Relaxed structures: Y0.5Bi0.5ScO3/KNb0.5Sb0.5O3 on K0.5Ag0.5NbO3(001)

Each layer is strained to the substrate's lattice, and an alloy is one ordered cell. In a superlattice, the layers' middles were held while the interfaces relaxed.

Bulk Y0.5Bi0.5ScO3, strained in its (001) plane, started from a⁻a⁻c⁺ tilts (Y0.5Bi0.5ScO3), relaxed in r2SCAN:
{"group": "P2_1/m", "cell": {"a": 5.603, "b": 8.008, "c": 5.603, "beta": 90.0}, "sites": [["Bi", "2e", 0.0145, 0.25, 0.5396], ["O", "2e", 0.1257, 0.75, 0.03], ["O", "2e", 0.3849, 0.75, 0.5529], ["O", "4f", 0.1997, 0.0666, 0.3001], ["O", "4f", 0.3142, 0.0597, 0.8114], ["Sc", "2a", 0, 0, 0], ["Sc", "2d", 0.5, 0, 0.5], ["Y", "2e", 0.4871, 0.25, 0.0517]]}

Bulk Y0.5Bi0.5ScO3, strained in its (001) plane, started from a⁻a⁻c⁻ tilts (Y0.5Bi0.5ScO3), relaxed in r2SCAN:
{"group": "P2/c", "cell": {"a": 5.603, "b": 5.603, "c": 8.124, "beta": 90.01}, "sites": [["Bi", "2f", 0.5, 0.0375, 0.25], ["O", "2e", 0, 0.1336, 0.75], ["O", "2f", 0.5, 0.3863, 0.75], ["O", "4g", 0.2441, 0.2554, 0.0739], ["O", "4g", 0.2444, 0.2552, 0.4261], ["Sc", "2a", 0, 0, 0], ["Sc", "2b", 0.5, 0.5, 0], ["Y", "2e", 0, 0.4724, 0.25]]}

Bulk KNb0.5Sb0.5O3, strained in its (001) plane, started from a⁻a⁻c⁻ tilts (KNb0.5Sb0.5O3), relaxed in r2SCAN:
{"group": "I4/mmm", "cell": {"a": 5.603, "c": 7.967}, "sites": [["K", "4d", 0, 0.5, 0.25], ["Nb", "2a", 0, 0, 0], ["O", "4e", 0, 0, 0.25], ["O", "8h", 0.2499, 0.2499, 0.5], ["Sb", "2b", 0, 0, 0.5]]}

A superlattice of the two layers (6 Bi, 11 K, 6 Nb, 72 O, 5 Sb, 13 Sc and 7 Y atoms), relaxed in r2SCAN:
120
Lattice="5.603 0 0 0 5.603 0 0.0005 0 47.9376" pbc="T T T"
Nb 5.499 0.015 0.006
O 3.943 1.057 0.039
O 4.585 3.907 0.051
O 0.112 0.013 1.951
O 2.711 2.809 2.046
K 0.005 2.761 2.067
K 2.783 5.573 2.052
O 4.213 1.384 3.948
O 4.213 4.203 3.947
O 1.401 1.379 4.016
Nb 2.792 2.792 3.962
O 1.39 4.198 4.017
Sb 0.003 5.593 4.003
O 2.816 2.799 5.989
K 5.601 2.797 5.985
K 2.804 5.598 5.985
O 5.587 5.6 5.982
Nb 0 0 7.967
O 1.401 1.401 7.967
O 4.202 1.401 7.967
Sb 2.802 2.801 7.967
O 1.401 4.202 7.967
O 4.202 4.202 7.967
O 0 0 9.96
K 2.802 0 9.959
K 0 2.801 9.959
O 2.802 2.801 9.959
Sb 0 0 11.951
O 1.401 1.4 11.951
O 4.203 1.4 11.951
Nb 2.802 2.801 11.951
O 1.401 4.203 11.951
O 4.203 4.203 11.951
O 0 0 13.943
K 2.802 0 13.943
K 0 2.802 13.943
O 2.802 2.802 13.943
O 1.389 1.396 15.899
Sb 2.791 2.798 15.93
O 1.389 4.2 15.906
Nb 0.007 5.602 15.929
O 4.196 1.396 15.958
O 4.195 4.201 15.968
O 0.094 0.005 17.946
K 2.79 0.007 17.903
O 2.679 2.784 17.909
K 5.595 2.797 17.905
O 4.168 1.378 19.767
O 4.189 4.194 19.762
Sb 5.577 0.012 19.934
Nb 2.84 2.849 19.918
O 1.411 4.224 20.091
O 1.445 1.302 20.2
O 3.07 2.684 21.804
O 5.108 5.577 21.845
K 0.021 2.915 21.935
Y 2.83 0.382 22.126
O 1.324 1.571 23.539
O 1.891 4.603 23.506
Sc 0.137 0.001 23.939
Sc 2.792 2.844 23.944
O 3.931 1.068 24.178
O 4.515 3.964 24.469
Y 2.928 5.357 25.819
O 0.737 0.127 25.938
Bi 5.563 2.629 25.899
O 2.193 3.14 25.926
O 3.876 1.08 27.36
O 4.526 3.92 27.391
Sc 0.023 0.016 27.911
Sc 2.833 2.819 27.921
O 1.753 4.525 28.445
O 1.157 1.677 28.452
Y 2.728 0.295 29.931
O 3.459 2.503 29.917
Bi 0.107 3.04 29.9
O 4.897 5.44 29.915
O 1.12 1.682 31.387
O 1.761 4.546 31.442
Sc 0 0 31.921
Sc 2.802 2.801 31.921
O 3.843 1.057 32.399
O 4.484 3.921 32.455
O 0.705 0.168 33.923
Bi 5.522 2.58 33.923
O 2.157 3.098 33.923
Y 2.874 5.313 33.923
O 3.843 1.057 35.447
O 4.484 3.921 35.391
Sc 0 0 35.925
Sc 2.802 2.801 35.925
O 1.761 4.546 36.404
O 1.12 1.682 36.459
Y 2.73 0.29 37.927
O 3.447 2.505 37.927
Bi 0.082 3.023 37.927
O 4.899 5.435 37.927
O 1.125 1.681 39.391
O 1.759 4.545 39.44
Sc 0.004 0.004 39.915
Sc 2.8 2.806 39.92
O 3.854 1.069 40.413
O 4.477 3.936 40.472
O 0.721 0.167 41.905
Bi 5.513 2.586 41.919
O 2.154 3.105 41.911
Y 2.89 5.316 41.931
O 4.511 3.911 43.415
O 3.862 1.054 43.462
Sc 0.051 0.01 43.877
Sc 2.775 2.803 43.902
O 1.792 4.565 44.368
O 1.159 1.651 44.459
Y 2.722 0.326 45.893
O 3.38 2.559 45.883
Bi 5.593 3.058 45.941
O 4.988 5.432 45.898
O 1.618 4.501 47.426
O 1.15 1.538 47.455
Sc 2.814 2.86 47.927
